Relaxed structures: amorphous Sn15Ga11Te74

A learned potential made each cell by melting and quenching, and DFT then relaxed it at 0 K.

A cell of the glass, with its volume free (Ga10Sn15Te72), relaxed in r2SCAN+rVV10:
97
Lattice="14.9703 0 0 0 14.9703 0 0 0 14.9703" pbc="T T T"
Te 14.579 3.201 0.225
Ga 5.146 10.953 0.32
Sn 1.895 13.821 0.301
Sn 2.577 8.279 0.477
Sn 6.448 14.952 0.57
Te 5.31 2.853 0.725
Te 7.44 12.081 0.927
Te 13.915 0.546 1.202
Te 0.739 11.23 1.383
Te 14.525 7.23 1.481
Te 7.969 3.499 1.555
Te 13.156 12.473 1.837
Te 9.299 9.605 2.05
Te 4.146 14.422 2.275
Te 6.645 7.593 2.397
Te 10.148 14.048 2.406
Te 10.372 7.053 2.461
Te 11.218 3.605 2.715
Te 4.2 10.371 2.75
Sn 14.368 4.558 2.802
Ga 11.842 1.014 2.888
Te 4.399 6.049 3.024
Te 7.392 0.95 3.53
Te 1.874 2.987 3.613
Te 12.715 7.912 3.621
Sn 6.281 12.253 3.714
Ga 2.008 11.453 3.888
Sn 4.659 1.947 4.036
Te 1.098 13.932 4.031
Te 7.669 9.33 4.412
Te 2.292 7.759 4.676
Te 10.171 12.641 4.809
Sn 13.408 12.639 4.838
Te 0.255 9.744 5.027
Te 5.628 4.593 5.166
Te 12.912 0.739 5.253
Sn 11.617 3.654 5.786
Te 8.858 1.804 5.877
Ga 1.296 3.502 6.077
Te 9.526 5.961 6.095
Te 14.241 5.28 6.234
Te 3.828 11.409 6.217
Te 4.451 0.382 6.437
Ga 1.922 14.661 6.355
Te 11.57 7.799 6.674
Ga 3.537 8.784 6.829
Sn 10.657 14.67 7.02
Te 6.04 8.063 7.144
Te 3.253 4.784 7.342
Te 10.396 10.177 7.328
Te 0.609 1.53 7.686
Te 6.826 3.417 7.83
Te 1.788 12.445 7.832
Sn 14.541 10.247 8.049
Ga 9.124 4.621 8.376
Te 7.06 13.488 8.396
Te 10.966 2.73 8.492
Sn 3.311 1.986 8.856
Te 1.902 8.552 8.874
Te 13.503 13.204 8.892
Te 14.102 5.191 9.066
Te 5.782 5.563 9.548
Te 5.439 11.748 9.821
Te 1.79 4.706 9.867
Te 6.82 9.344 9.889
Te 10.444 9.456 10.125
Te 8.976 14.349 10.192
Te 2.652 14.145 10.361
Te 8.485 5.971 10.534
Te 13.159 9.157 10.722
Ga 0.041 14.051 10.806
Te 7.275 1.57 11.159
Te 11.524 5.931 11.385
Te 4.811 3.65 11.487
Te 3.755 8.69 11.502
Sn 12.095 11.719 11.7
Te 11.419 3.17 11.811
Te 14.775 1.548 11.903
Te 7.665 10.87 12.319
Sn 0.457 5.972 12.589
Te 2.627 0.972 12.655
Ga 8.906 2.871 12.809
Te 1.226 8.844 12.78
Te 5.442 14.43 12.81
Te 14.645 12.646 13.044
Te 10.891 14.575 12.951
Te 9.484 8.969 13.208
Te 3.678 12.248 13.573
Ga 13.392 14.914 13.59
Sn 5.22 5.229 13.921
Te 12.848 6.743 14.087
Te 5.25 8.564 14.103
Te 8.565 5.104 14.216
Te 11.41 10.531 14.408
Sn 11.762 4.063 14.706
Te 9.492 1.229 14.823
Te 2.366 5.418 14.756

A cell of the glass, with its volume free (Ga12Sn15Te75), relaxed in r2SCAN+rVV10:
102
Lattice="15.285 0 0 0 15.285 0 0 0 15.285" pbc="T T T"
Te 14.363 10.458 0
Te 1.878 13.318 0.242
Te 2.37 0.716 0.303
Te 12.613 14.303 0.494
Ga 7.242 10.969 0.724
Sn 6.022 2.572 0.883
Te 8.626 13.222 0.851
Te 3.225 8.072 1.131
Ga 2.828 5.495 1.493
Ga 8.458 5.006 1.577
Te 14.579 7.302 1.564
Te 4.924 0.094 1.679
Ga 14.005 12.362 1.795
Te 10.888 6.018 1.98
Te 5.047 11.494 2.017
Te 8.488 9.125 2.155
Te 8.631 2.432 2.317
Te 0.359 4.819 2.411
Te 12.394 3.105 2.701
Te 6.548 6.307 2.788
Sn 11.382 9.391 2.842
Te 0.97 13.05 2.848
Te 4.612 4.291 3.035
Te 14.278 1.133 3.318
Te 0.828 8.815 3.318
Te 11.896 12.236 3.329
Te 3.052 1.055 3.918
Ga 6.258 12.026 4.241
Te 4.23 9.07 4.307
Te 8.093 13.822 4.648
Te 7.245 9.51 4.973
Te 8.779 3.004 5.065
Ga 11.366 3.56 5.071
Te 14.135 9.768 5.105
Te 0.021 5.068 5.176
Te 5.352 1.737 5.32
Sn 12.105 15.03 5.327
Ga 14.822 2.507 5.487
Te 4.111 13.107 5.488
Te 11.648 6.168 5.739
Te 3.496 6.77 5.833
Te 9.951 10.226 5.983
Te 14.508 13.5 6.206
Te 1.527 1.137 6.477
Te 9.029 6.294 6.725
Te 2.984 10.93 6.788
Ga 8.927 12.533 6.792
Te 12.625 2.184 6.975
Sn 6.094 14.69 7.058
Te 5.716 5.94 7.223
Te 14.895 8.466 7.411
Sn 3.542 3.004 7.508
Sn 12.552 11.673 7.489
Te 6.46 9.438 7.933
Te 10.79 13.94 7.928
Sn 9.216 8.584 8.519
Te 7.022 12.089 8.618
Sn 9.412 3.631 8.717
Sn 12.489 7.275 8.729
Ga 15.258 13.713 8.724
Te 14.309 4.998 8.822
Te 4.055 0.533 9.065
Te 2.263 12.394 9.129
Te 2.538 8.023 9.217
Te 15.045 0.866 9.669
Sn 4.666 6.055 10.001
Sn 0.323 10.119 10.073
Ga 1.038 5.963 10.248
Te 13.613 12.218 10.174
Te 8.07 15.093 10.267
Te 6.93 3.811 10.416
Te 10.259 10.499 10.453
Ga 5.981 1.379 10.613
Te 2.743 4.04 10.596
Te 10.34 1.397 10.652
Te 10.585 5.451 10.816
Te 8.007 7.16 10.804
Te 4.115 9.909 11.044
Te 13.001 3.81 11.346
Te 13.381 8.41 11.496
Te 1.745 0.488 11.582
Te 10.552 12.988 12.358
Sn 9.162 3.26 12.64
Te 15.123 6.526 12.61
Te 5.009 7.314 12.696
Sn 9.263 8.956 12.742
Te 2.064 10.397 12.758
Te 4.909 13.772 12.77
Te 4.856 1.182 12.99
Te 13.273 14.912 13.09
Sn 7.806 13.616 13.247
Te 6.886 10.582 13.417
Te 0.038 1.484 13.624
Sn 2.34 7.541 13.797
Te 11.797 3.121 14.03
Te 5.356 4.776 14.092
Te 8.221 1.139 14.335
Te 8.126 5.539 14.275
Te 2.227 4.455 14.413
Te 11.75 5.842 14.65
Ga 10.846 12.496 14.935
Te 11.646 9.925 15.121

A cell of the glass, with its volume free (Ga10Sn15Te73), relaxed in r2SCAN+rVV10:
98
Lattice="15.0013 0 0 0 15.0013 0 0 0 15.0013" pbc="T T T"
Te 1.563 3.94 0.032
Te 12.052 13.265 0.047
Sn 13.444 10.766 0.091
Te 8.049 12.093 0.094
Sn 12.662 5.411 0.429
Te 6.746 9.168 0.81
Te 2.614 10.168 0.868
Te 14.779 7.49 1.097
Sn 5.908 2.3 1.564
Te 0.479 14.953 1.603
Te 5.737 13.247 1.676
Sn 12.644 1.099 1.791
Te 5.06 6.262 2.031
Te 11.009 7.906 2.035
Ga 4.947 10.72 2.037
Te 7.388 4.699 2.263
Te 2.916 4.508 2.497
Ga 11.637 12.622 2.529
Ga 8.706 9.078 2.586
Te 10.041 2.875 2.756
Te 13.888 3.599 2.775
Te 13.507 10.822 3.039
Te 9.181 11.67 3.004
Sn 1.176 12.14 2.973
Sn 1.913 7.454 3.25
Te 7.981 0.975 3.267
Te 3.674 14.272 3.61
Te 7.354 7.755 4.333
Te 11.451 14.6 4.258
Ga 11.907 3.93 4.407
Te 4.513 10.156 4.675
Te 11.104 6.412 4.809
Te 5.323 1.604 4.864
Te 0.475 14.324 4.926
Te 1.673 10.007 5.325
Te 10.57 10.5 5.436
Ga 4.69 12.682 5.417
Te 0.559 5.922 5.528
Te 7.225 13.066 5.826
Te 4.44 6.281 5.924
Te 13.156 13.247 6.011
Te 2.625 2.143 6.226
Ga 13.272 7.03 6.16
Te 6.738 3.696 6.456
Te 12.231 2.694 6.669
Te 13.717 9.586 6.662
Te 8.325 8.319 6.878
Sn 2.296 7.576 7.522
Ga 5.949 7.466 7.697
Sn 1.562 14.731 7.674
Sn 6.145 0.032 7.803
Sn 14.84 3.823 7.847
Sn 10.197 4.633 7.779
Te 10.314 11.87 7.781
Te 8.518 2.09 7.866
Te 3.821 13.059 7.936
Sn 4.167 3.842 8.002
Sn 7.463 11.192 8.182
Te 13.008 6.093 8.664
Te 4.677 9.483 8.723
Te 14.591 12.823 8.909
Te 14.741 8.633 9.132
Te 12.008 14.965 9.185
Te 7.089 5.84 9.598
Te 1.474 10.95 9.642
Te 2.396 5.341 9.736
Te 10.328 8.342 9.803
Te 7.573 13.652 10.072
Te 1.294 1.145 10.232
Te 4.926 1.99 10.189
Te 13.689 2.046 10.237
Te 10.815 4.158 10.642
Te 8.43 9.943 11.042
Ga 6.37 3.896 11.325
Te 12.649 11.075 11.399
Te 11.45 13.605 11.523
Ga 10.339 6.554 11.745
Sn 6.719 7.762 11.665
Te 4.02 8.693 11.677
Te 3.429 13.575 11.695
Te 8.681 2.538 11.839
Te 0.527 6.616 11.815
Te 5.829 12.34 11.812
Sn 2.896 3.169 12.213
Te 0.087 10.864 12.662
Te 13.978 4.171 12.973
Te 12.48 7.484 13.059
Te 5.112 4.568 13.471
Te 8.412 6.468 13.517
Te 3.245 0.46 13.827
Te 12.235 1.955 13.798
Te 0.498 14.849 13.843
Te 6.722 1.089 13.869
Te 9.941 3.402 14.34
Ga 1.412 6.497 14.289
Te 3.699 7.823 14.41
Te 10.953 9.376 14.51
Te 9.037 14.67 14.535

A cell of the glass, with its volume free (Ga12Sn15Te75), relaxed in r2SCAN+rVV10:
102
Lattice="15.2399 0 0 0 15.2399 0 0 0 15.2399" pbc="T T T"
Te 6.578 5.161 0.015
Te 11.597 8.859 0.027
Ga 4.475 12.709 0.042
Te 5.968 14.838 0.238
Te 0.59 6.669 0.336
Te 4.025 8.523 0.384
Te 14.398 1.817 0.726
Sn 10.631 14.798 1.017
Te 8.613 1.942 1.302
Te 2.971 4.113 1.416
Sn 0.305 10.694 1.608
Sn 13.267 6.353 1.753
Te 12.818 12.515 1.803
Ga 10.724 3.383 1.895
Te 9.537 9.261 1.891
Te 5.651 3.515 2.047
Te 5.657 11.357 2.089
Te 2.137 8.53 2.444
Te 2.827 0.207 2.463
Ga 6.666 13.836 2.546
Te 0.13 15.129 2.485
Te 9.206 13.524 3.201
Te 14.658 4.222 3.292
Sn 11.664 10.431 3.359
Te 11.953 1.606 3.453
Te 10.444 5.455 3.585
Te 6.567 7.346 3.887
Te 13.72 8.565 3.882
Sn 8.876 1.092 4.183
Te 0.974 12.095 4.212
Te 3.717 11.998 4.491
Te 6.028 15.163 4.727
Te 0.681 6.061 4.967
Sn 3.265 0.867 5.152
Te 7.375 10.256 5.218
Sn 12.511 3.849 5.259
Te 4.235 3.539 5.537
Te 4.257 7.553 5.634
Te 12.883 13.83 5.577
Te 9.001 4.223 5.733
Te 0.424 1.961 6.043
Ga 7.917 6.6 6.006
Te 11.583 11.429 6.012
Ga 4.845 10.108 6.12
Sn 14.68 10.242 6.263
Ga 1.796 4.199 6.397
Te 9.594 8.604 6.58
Te 11.104 0.317 6.817
Te 7.914 12.606 6.755
Te 11.953 6.971 7.278
Te 1.558 8.3 7.252
Te 3.128 14.456 7.411
Te 6.107 6.654 7.983
Te 7.482 2.319 8.205
Te 14.913 12.571 8.16
Ga 1.31 0.874 8.278
Sn 4.922 3.768 8.446
Te 4.748 10.969 8.576
Te 2.145 5.145 8.823
Te 13.465 8.855 8.767
Sn 6.348 14.812 8.778
Ga 8.876 11.625 8.928
Te 14.272 4.191 9.092
Te 11.603 3.3 9.247
Ga 2.632 9.624 9.265
Ga 10.988 5.841 9.462
Te 11.299 14.828 9.476
Te 11.42 10.961 9.664
Te 14.638 15.146 9.768
Te 2.764 2.316 9.969
Te 8.437 6.137 9.983
Te 7.447 9.918 10.216
Te 0.542 10.911 10.195
Te 8.815 13.859 10.373
Ga 7.814 3.639 10.549
Te 14.8 2.449 11.312
Te 5.408 4.381 11.384
Te 2.808 8.053 11.396
Te 2.921 15.006 11.456
Te 14.611 6.901 11.565
Te 9.841 9.639 11.668
Te 5.638 15.22 11.693
Te 11.85 6.674 11.822
Sn 11.747 3.007 12.306
Te 8.919 2.254 12.406
Te 5.657 7.978 12.662
Te 11.978 0.125 12.991
Te 5.242 11.479 13.046
Te 13.596 11.722 12.992
Te 0.357 4.926 13.253
Sn 2.617 10.082 13.568
Te 14.645 0.284 13.656
Sn 5.847 2.522 13.682
Te 8.139 8.291 14.013
Te 14.755 9.332 13.987
Sn 3.879 5.843 14.193
Te 9.552 12.795 14.19
Te 2.825 2.53 14.373
Ga 11.761 11.457 14.792
Sn 7.495 10.918 15.006
Te 11.966 4.486 15.107
Te 1.864 12.572 15.075

A cell of the glass, with its volume free (Ga10Sn15Te73), relaxed in r2SCAN+rVV10:
98
Lattice="15.0591 0 0 0 15.0591 0 0 0 15.0591" pbc="T T T"
Te 0.583 10.627 0.323
Te 2.44 1.193 0.389
Te 11.243 1.918 0.898
Te 5.384 4.447 0.865
Te 10.424 11.75 0.976
Te 12.12 8.201 1.07
Te 9.382 9.146 1.219
Te 15.008 6.977 1.602
Te 2.767 4.613 1.879
Te 6.342 11.107 1.912
Te 0.15 1.944 1.967
Te 5.308 0.493 2.125
Te 9.935 4.86 2.073
Te 14.077 14.384 2.18
Te 8.074 14.974 2.194
Te 6.176 6.7 2.302
Te 1.991 8.35 2.93
Sn 11.33 15.041 3.149
Te 3.016 12.732 3.213
Te 13.292 11.249 3.512
Ga 7.803 5.128 3.649
Ga 7.541 12.749 3.563
Sn 0.992 10.821 3.78
Te 12.388 8.372 3.927
Te 11.579 5.422 4.192
Sn 4.027 4.27 4.401
Sn 9.267 9.032 4.387
Te 9.917 11.97 4.521
Te 6.521 3.107 4.705
Te 6.12 9.235 4.677
Te 2.285 2.259 5.435
Sn 2.404 14.405 5.428
Te 14.7 14.377 5.379
Te 12.323 1.414 5.453
Te 0.567 6.269 5.493
Te 6.21 13.49 5.675
Te 9.581 2.036 5.814
Te 9.016 6.199 5.764
Te 3.523 6.441 6.158
Te 1.283 10.502 6.584
Ga 6.601 11.062 6.628
Sn 13.561 11.652 6.648
Te 6.42 7.25 6.725
Sn 8.955 14.338 6.939
Ga 14.998 8.258 7.143
Te 12.476 8.801 7.085
Te 9.164 10.484 7.114
Te 15.032 4.007 7.257
Te 3.942 2.663 8.027
Te 3.173 13.658 8.009
Te 11.863 14.404 8.052
Te 12.651 5.005 8.428
Te 5.08 10.658 8.66
Te 7.675 1.183 8.786
Te 14.803 1.369 8.948
Sn 10.503 2.085 8.893
Ga 2.28 0.824 8.993
Te 7.041 4.846 9.157
Sn 2.235 4.888 9.157
Te 0.881 7.798 9.549
Te 8.704 8.756 9.638
Te 14.591 12.2 9.557
Te 9.757 4.956 9.846
Te 11.924 12.621 10.197
Te 8.655 12.726 10.244
Te 4.34 7.454 10.442
Ga 7.03 10.666 10.368
Ga 6.902 7.03 10.601
Te 12.267 8.734 10.733
Te 4.97 3.004 10.778
Ga 7.21 14.827 10.935
Sn 13.789 6.011 10.986
Te 0.504 3.27 11.143
Te 4.791 13.932 11.41
Sn 14.849 9.972 11.468
Te 2.946 1.136 11.59
Te 2.474 11.196 11.728
Te 10.786 1.259 11.891
Ga 10.063 3.764 12.246
Ga 4.123 9.264 12.332
Te 10.462 8.9 12.875
Te 6.391 10.388 12.879
Sn 4.432 5.633 13.043
Te 9.966 11.607 13.054
Te 8.258 0.624 13.215
Te 7.322 6.618 13.204
Te 11.798 5.362 13.339
Te 7.717 3.757 13.407
Te 1.162 4.729 13.726
Te 13.741 11.567 13.659
Sn 0.72 7.728 13.922
Te 1.055 14.315 14.032
Te 5.256 14.869 14.435
Sn 2.943 12.181 14.517
Te 3.525 8.031 14.569
Te 13.633 3.597 14.907
Te 12.346 14.583 14.876
Sn 7.634 12.883 15.051

A cell of the glass, with its volume free (Ga12Sn15Te75), relaxed in r2SCAN+rVV10:
102
Lattice="15.2709 0 0 0 15.2709 0 0 0 15.2709" pbc="T T T"
Ga 10.04 4.472 0.302
Te 9.998 7.063 0.334
Te 15 0.65 0.428
Te 5.297 11.089 0.416
Te 9.471 15.242 0.369
Te 1.33 3.542 0.525
Te 3.848 2.26 0.766
Te 12.92 9.541 1.015
Te 9.983 11.91 1.255
Te 12.001 3.22 1.49
Sn 0.738 10.222 1.615
Te 7.979 3.787 1.772
Te 6.843 9.11 1.866
Ga 13.942 7.285 2.002
Ga 12.308 12.969 2.022
Te 6.447 13.647 2.073
Ga 3.718 13.832 2.086
Sn 9.786 1.505 2.838
Te 4.675 7.859 2.971
Te 1.007 7.501 3.194
Te 2.975 11.553 3.191
Sn 15.261 0.062 3.341
Te 2.94 0.744 3.308
Te 13.511 11.045 3.445
Te 12.396 6.041 3.634
Te 11.978 14.925 3.723
Te 8.461 6.801 3.849
Te 9.598 11.182 3.904
Te 7.056 0.292 4.095
Sn 6.639 11.38 4.11
Sn 6.105 5.102 4.168
Te 14.872 2.722 4.403
Sn 0.793 12.309 4.999
Te 10.412 3.343 5.056
Te 2.523 4.4 5.146
Te 12.744 8.039 5.539
Te 5.341 9.176 5.635
Sn 9.781 13.718 5.579
Ga 0.076 7.502 5.677
Sn 3.767 1.737 6.312
Te 7.703 3.471 6.268
Te 6.693 13.325 6.32
Te 8.719 7.76 6.412
Te 4.458 6.052 6.464
Te 1.241 9.74 6.559
Ga 14.718 1.825 6.815
Te 11.166 11.488 6.799
Te 2.969 13.249 6.862
Te 14.037 14.492 7.111
Te 0.834 5.522 7.299
Te 10.972 6.365 7.315
Ga 10.773 2.618 7.564
Te 6.272 10.885 7.905
Te 5.342 3.529 8.061
Te 10.036 0.17 8.211
Te 14.402 10.343 8.245
Te 1.637 1.775 8.336
Ga 1.136 14.446 8.298
Te 13.158 3.125 8.514
Te 5.922 0.679 8.668
Te 9.191 4.398 8.847
Ga 3.843 11.613 8.78
Sn 10.64 11.658 9.467
Sn 12.782 0.229 9.608
Te 2.984 9.311 9.944
Te 7.08 7.75 9.995
Te 10.789 8.931 10.033
Te 14.88 6.5 10.067
Ga 0.282 9.063 10.204
Te 8.191 12.618 10.33
Te 0.947 13.189 10.599
Te 5.548 5.518 10.74
Te 3.751 13.324 10.854
Te 10.079 1.285 10.965
Sn 6.951 1.904 11.015
Te 12.561 12.952 11.023
Te 10.875 5.275 11.191
Te 14.954 0.636 11.692
Te 2.664 1.904 12.037
Te 1.736 6.001 11.969
Te 13.849 3.176 12.39
Sn 8.488 6.85 12.524
Sn 3.372 10.791 12.483
Sn 9.473 14.041 12.507
Te 10.009 9.558 12.623
Te 14.571 9.703 12.558
Te 5.388 7.467 12.734
Te 6.655 14.936 12.899
Ga 1.051 3.622 13.135
Te 9.431 3.619 13.072
Te 6.187 11.032 13.107
Te 4.797 3.251 13.417
Ga 0.543 7.687 13.683
Te 12.045 7.803 13.821
Te 1.367 12.124 14.231
Sn 12.349 1.402 14.473
Te 3.766 5.975 14.572
Te 7.395 1.719 14.848
Te 3.034 14.225 14.826
Te 2.652 8.636 14.933
Te 14.258 5.97 15.021
Te 13.582 13.476 15.065
